Relaxed structures: Fm-3m K2S(110) on R-3c Al2O3(01-12)

2 cells of K2S(110) on 3 of Al2O3(01-12), with [1-10] along [01-1-1]; the film is strained by −1.8% and −3.3% in the plane and +2.3% along its normal. The learned potential PET-MAD placed the film on the substrate, for up to three pairs of terminations. DFT then relaxed up to 6 Å on each side of the interface, with the rest of the substrate held and the rest of the film rigid, and the same atoms of each slab alone.

The interface (60 Al, 28 K, 90 O and 14 S atoms), relaxed in r2SCAN+rVV10:
192
Lattice="0 5.1145 0 -14.2472 0 0 0 0 48" pbc="T T F"
O -11.106 1.017 6.913
O -6.357 1.017 6.913
O -1.608 1.017 6.913
O -10.264 3.575 6.915
O -5.515 3.575 6.915
O -0.766 3.575 6.915
Al -9.633 0.123 7.322
Al -4.884 0.123 7.322
Al -0.135 0.123 7.322
Al -11.737 2.68 7.322
Al -6.988 2.68 7.322
Al -2.239 2.68 7.322
O -13.317 1.597 7.828
O -8.568 1.597 7.828
O -3.819 1.597 7.828
O -12.803 4.154 7.828
O -8.053 4.154 7.828
O -3.304 4.154 7.828
Al -11.89 0.474 8.603
Al -7.141 0.474 8.603
Al -2.392 0.474 8.603
Al -14.229 3.032 8.604
Al -9.48 3.032 8.604
Al -4.731 3.032 8.604
O -11.137 2.291 9.053
O -6.388 2.291 9.053
O -1.639 2.291 9.053
O -10.233 4.849 9.053
O -5.484 4.849 9.053
O -0.735 4.849 9.053
O -12.609 0.562 10.329
O -7.86 0.562 10.329
O -3.111 0.562 10.329
O -13.511 3.118 10.33
O -8.762 3.118 10.33
O -4.013 3.118 10.33
Al -11.872 2.348 10.715
Al -7.122 2.348 10.715
Al -2.373 2.348 10.715
Al -9.499 4.905 10.716
Al -4.75 4.905 10.716
Al -0.001 4.905 10.716
O -10.418 1.233 11.423
O -5.669 1.233 11.423
O -0.92 1.233 11.423
O -10.953 3.791 11.423
O -6.203 3.791 11.423
O -1.454 3.791 11.423
Al -11.873 0.119 12.131
Al -7.124 0.119 12.131
Al -2.374 0.119 12.131
Al -9.498 2.676 12.131
Al -4.749 2.676 12.131
Al 0 2.676 12.131
O -12.6 1.909 12.486
O -7.851 1.909 12.486
O -3.102 1.909 12.486
O -13.52 4.466 12.486
O -8.771 4.466 12.486
O -4.022 4.466 12.486
O -11.145 0.206 13.832
O -6.396 0.206 13.832
O -1.647 0.206 13.832
O -10.225 2.763 13.832
O -5.476 2.763 13.832
O -0.727 2.763 13.832
Al -11.873 1.996 14.187
Al -7.124 1.996 14.187
Al -2.374 1.996 14.187
Al -9.498 4.553 14.187
Al -4.749 4.553 14.187
Al 0 4.553 14.187
O -13.327 0.881 14.895
O -8.578 0.881 14.895
O -3.829 0.881 14.895
O -12.793 3.438 14.895
O -8.044 3.438 14.895
O -3.295 3.438 14.895
Al -9.498 2.323 15.603
Al -4.749 2.323 15.603
Al 0 2.323 15.603
Al -11.873 4.881 15.603
Al -7.124 4.881 15.603
Al -2.374 4.881 15.603
O -11.145 1.556 15.958
O -6.396 1.556 15.958
O -1.647 1.556 15.958
O -10.225 4.114 15.958
O -5.476 4.114 15.958
O -0.727 4.114 15.958
O -13.52 2.411 17.303
O -8.771 2.411 17.303
O -4.022 2.411 17.303
O -12.6 4.968 17.303
O -7.851 4.968 17.303
O -3.102 4.968 17.303
Al -11.873 1.643 17.659
Al -7.124 1.643 17.659
Al -2.374 1.643 17.659
Al -9.498 4.201 17.659
Al -4.749 4.201 17.659
Al 0 4.201 17.659
O -10.951 3.083 18.349
O -6.205 3.089 18.346
O -10.421 0.525 18.351
O -5.668 0.533 18.352
O -0.919 0.525 18.353
O -1.453 3.084 18.353
Al -9.504 1.967 19.054
Al -4.745 1.976 19.052
Al -0.001 1.964 19.077
Al -11.871 4.521 19.064
Al -7.123 4.526 19.074
Al -2.377 4.521 19.059
O -12.608 1.189 19.463
O -7.874 1.198 19.46
O -3.098 1.204 19.457
O -13.495 3.738 19.476
O -8.762 3.749 19.456
O -4.025 3.76 19.459
O -10.269 2.026 20.716
O -5.514 2.054 20.703
O -11.1 4.575 20.723
O -6.428 4.611 20.744
O -1.614 4.566 20.713
O -0.697 2.024 20.754
Al -2.307 1.3 21.15
Al -7.141 1.224 21.19
Al -11.954 1.293 21.189
Al -14.233 3.736 21.221
Al -9.414 3.841 21.181
Al -4.843 3.872 21.162
O -3.841 0.138 21.887
O -3.308 2.694 21.933
O -13.313 0.114 21.965
O -8.564 0.161 21.973
O -12.806 2.707 22.036
O -8.069 2.691 21.985
Al -4.842 1.635 22.325
Al -9.627 1.614 22.356
Al -11.724 4.196 22.377
Al -2.282 4.191 22.355
O -11.084 0.731 22.891
O -1.708 0.726 22.856
O -6.284 0.781 22.877
Al -0.084 1.515 22.863
O -10.298 3.266 22.907
O -5.486 3.286 22.913
O -0.85 3.272 22.927
Al -7.068 4.218 22.886
K -2.375 2.286 24.922
S -13.955 1.007 25.184
K -6.097 1.911 25.225
K -12.492 3.499 25.165
S -7.79 4.368 25.166
K -9.749 1.898 25.26
K -1.891 4.934 27.648
S -3.848 2.277 27.726
K -5.648 4.772 27.754
K -12.736 0.184 27.907
K -9.141 5.024 27.883
S -10.965 2.634 27.952
K -12.721 2.448 30.474
K -9.21 2.448 30.474
K -5.597 2.448 30.474
K -2.086 2.448 30.474
S -7.403 5.004 30.476
S -0.279 5.004 30.476
S -10.965 2.447 33.139
S -3.841 2.447 33.139
K -12.772 5.005 33.137
K -9.159 5.005 33.137
K -5.648 5.005 33.137
K -2.035 5.005 33.137
K -12.721 2.448 35.8
K -9.21 2.448 35.8
K -5.597 2.448 35.8
K -2.086 2.448 35.8
S -7.403 5.004 35.801
S -0.279 5.004 35.801
K -12.762 5.006 38.414
K -9.17 5.006 38.409
K -5.638 5.006 38.414
K -2.046 5.006 38.409
S -10.968 2.449 38.517
S -3.844 2.449 38.517
S -7.41 5.007 40.951
S -0.287 5.007 40.951
K -12.834 2.45 41.104
K -9.111 2.453 41.112
K -5.71 2.45 41.104
K -1.988 2.453 41.112

The strained slab of Fm-3m K2S(110) alone (28 K and 14 S atoms), relaxed in r2SCAN+rVV10:
42
Lattice="0 5.1145 0 -14.2472 0 0 0 0 30.24" pbc="T T F"
K -9.109 2.449 7.146
K -1.986 2.449 7.146
K -12.833 2.447 7.152
K -5.709 2.447 7.152
S -7.409 5.004 7.306
S -0.286 5.004 7.306
S -10.967 2.446 9.74
S -3.843 2.446 9.74
K -12.762 5.002 9.843
K -9.17 5.002 9.847
K -5.638 5.002 9.843
K -2.046 5.002 9.847
K -12.72 2.445 12.456
K -9.209 2.444 12.456
K -5.596 2.445 12.456
K -2.085 2.444 12.456
S -7.402 5 12.457
S -0.278 5 12.457
S -10.964 2.443 15.12
S -3.84 2.443 15.12
K -12.771 5.001 15.119
K -9.158 5.002 15.119
K -5.647 5.001 15.119
K -2.035 5.002 15.119
K -12.72 2.445 17.781
K -9.209 2.444 17.782
K -5.596 2.445 17.781
K -2.085 2.444 17.782
S -7.402 5 17.783
S -0.278 5 17.783
K -12.761 5.002 20.395
K -9.169 5.002 20.391
K -5.637 5.002 20.395
K -2.045 5.002 20.391
S -10.967 2.446 20.499
S -3.843 2.446 20.499
S -7.409 5.004 22.933
S -0.286 5.004 22.933
K -12.833 2.447 23.086
K -9.11 2.449 23.094
K -5.71 2.447 23.086
K -1.987 2.449 23.094
